Relaxed point defects in PbPtBr6 (C2/c)

Each is one defect in a periodic cell, named by the atoms that it adds and removes. Nearby atoms may have rearranged, and its site needn't be the most stable one. Unless it was free, the lattice is the bulk crystal's, which may come from another functional.

One interstitial H atom (Br36HPb6Pt6, charge +1), loosely relaxed in r2SCAN+rVV10:
49
Lattice="-9.752 0 -0.2306 -0.1077 0 -10.6068 -4.876 -13.7449 -0.1153" pbc="T T T"
Pt -7.404 -6.97 -10.742
Pt -2.523 -2.338 -10.651
Br -8.014 -0.077 -10.568
Br -8.016 -9.367 -10.537
Br -3.061 -4.754 -10.48
Br -4.893 -10.793 -10.167
Br -9.702 -6.303 -10.171
Br -4.874 -1.769 -10.07
Br -11.728 -11.375 -8.501
Br -6.814 -6.925 -8.329
Pb -10.128 -8.679 -8.182
Pb -5.272 -4.135 -8.184
Br -1.962 -2.393 -8.229
Pb -5.282 -13.529 -7.859
Br -7.978 -12.054 -7.834
Br -8.003 -2.82 -7.804
Br -3.093 -7.35 -7.707
Br -5.06 -10.933 -6.26
Br -9.909 -6.293 -6.312
Br -5.053 -1.751 -6.237
Br -12.849 -13.696 -5.808
Br -7.983 -9.151 -5.716
Pt -12.206 -6.889 -5.572
Br -3.092 -4.497 -5.568
Pt -7.351 -11.531 -5.488
Pt -7.336 -2.336 -5.453
Br -11.575 -9.273 -5.363
Br -6.701 -4.72 -5.22
Br -1.833 -0.176 -5.118
Br -9.643 -12.126 -4.734
Br -9.618 -2.923 -4.668
Br -4.748 -7.49 -4.582
Br -11.582 -6.39 -3.221
Br -6.71 -11.046 -3.126
Br -6.678 -1.845 -3.103
Pb -9.433 -9.732 -2.871
Pb -4.514 -4.916 -2.933
Br -12.726 -11.49 -2.74
Pb -9.409 -0.532 -2.74
Br -7.871 -7.006 -2.555
Br -2.976 -2.295 -2.463
Br -9.86 -12.095 -0.859
Br -9.816 -2.901 -0.85
Br -4.936 -7.604 -0.706
Br -11.552 -9.033 -0.532
Br -6.678 -4.574 -0.362
Br -6.759 -13.667 -0.338
Pt -12.166 -11.428 -0.319
H -4.858 -9.218 -0.141

One interstitial H atom (Br36HPb6Pt6, charge -1), loosely relaxed in r2SCAN+rVV10:
49
Lattice="-9.752 0 -0.2306 -0.1077 0 -10.6068 -4.876 -13.7449 -0.1153" pbc="T T T"
Br -11.685 -9.012 -10.803
Pt -2.598 -2.241 -10.64
Br -6.837 -13.602 -10.513
Br -6.786 -4.484 -10.513
Br -9.724 -6.256 -10.112
Br -4.815 -10.815 -9.979
Br -4.91 -1.636 -9.931
H -11.901 -11.65 -9.554
Br -6.844 -7.371 -8.43
Pb -9.535 -8.704 -8.264
Br -2.019 -2.72 -8.267
Pb -14.297 -13.064 -8.239
Pb -4.743 -3.984 -7.994
Br -8.002 -11.494 -7.899
Br -3.189 -6.736 -7.889
Br -11.608 -12.201 -7.789
Br -8.077 -2.194 -7.695
Br -9.952 -6.225 -6.376
Br -5.074 -10.777 -6.155
Br -11.736 -9.207 -6.072
Br -5.069 -1.691 -6.007
Br -6.831 -4.722 -5.674
Pt -7.373 -11.425 -5.495
Pt -2.515 -6.815 -5.501
Br -1.829 -0.074 -5.484
Br -8.034 -9.031 -5.396
Pt -7.379 -2.316 -5.309
Br -3.089 -4.407 -5.227
Br -12.74 -13.684 -4.94
Br -9.658 -12.098 -4.818
Br -4.828 -7.454 -4.828
Br -9.694 -2.89 -4.65
Br -11.623 -6.84 -3.33
Br -6.76 -11.334 -3.091
Br -12.934 -10.809 -3.138
Pb -10.308 -9.761 -3.05
Pb -5.119 -5.168 -2.851
Br -6.677 -2.486 -2.937
Br -7.872 -6.376 -2.566
Pb -0.367 -0.363 -2.57
Br -3.076 -1.774 -2.405
Br -9.925 -12.014 -1.119
Br -5.003 -7.483 -0.887
Br -9.929 -2.829 -0.938
Pt -12.212 -11.37 -0.472
Br -7.978 -9.24 -0.455
Br -7.961 -0.009 -0.418
Br -3.102 -4.63 -0.297
Pt -7.311 -6.868 -0.192

One interstitial H atom (Br36HPb6Pt6, atomic moments summing to 0.8 μB), loosely relaxed in r2SCAN+rVV10:
49
Lattice="-9.752 0 -0.2306 -0.1077 0 -10.6068 -4.876 -13.7449 -0.1153" pbc="T T T"
Br -11.681 -9.025 -10.776
Pt -2.599 -2.25 -10.651
Br -6.857 -13.6 -10.542
Br -6.788 -4.476 -10.55
Br -9.724 -6.249 -10.091
Br -4.822 -10.796 -9.896
Br -4.913 -1.659 -9.947
H -11.699 -11.7 -9.405
Br -6.812 -7.345 -8.44
Br -2.005 -2.713 -8.281
Pb -9.504 -8.588 -8.188
Pb -4.762 -13.194 -8.064
Pb -4.717 -4.035 -8.026
Br -11.587 -12.24 -7.927
Br -7.938 -11.438 -7.908
Br -3.149 -6.804 -7.843
Br -8.098 -2.227 -7.781
Br -9.935 -6.214 -6.306
Br -5.026 -10.859 -6.086
Br -5.089 -1.688 -6.079
Br -11.679 -9.217 -5.895
Br -6.83 -4.701 -5.678
Pt -7.366 -11.429 -5.489
Br -1.912 -0.098 -5.516
Br -7.949 -9.018 -5.355
Pt -2.506 -6.819 -5.444
Pt -7.398 -2.301 -5.389
Br -12.812 -13.656 -5.159
Br -3.1 -4.419 -5.236
Br -9.696 -12.022 -4.881
Br -4.822 -7.449 -4.799
Br -9.709 -2.897 -4.716
Br -11.627 -6.808 -3.268
Br -6.789 -11.403 -3.075
Pb -10.148 -9.633 -2.997
Br -6.703 -2.391 -3.009
Br -12.89 -10.79 -2.938
Pb -5.164 -5.123 -2.843
Br -7.908 -6.369 -2.564
Pb -0.386 -0.461 -2.643
Br -3.085 -1.796 -2.418
Br -9.982 -12.017 -1.156
Br -9.93 -2.838 -0.959
Br -5.014 -7.468 -0.913
Pt -12.263 -11.371 -0.463
Br -7.977 -9.237 -0.443
Br -8.012 -0.009 -0.413
Br -3.099 -4.637 -0.285
Pt -7.315 -6.858 -0.199
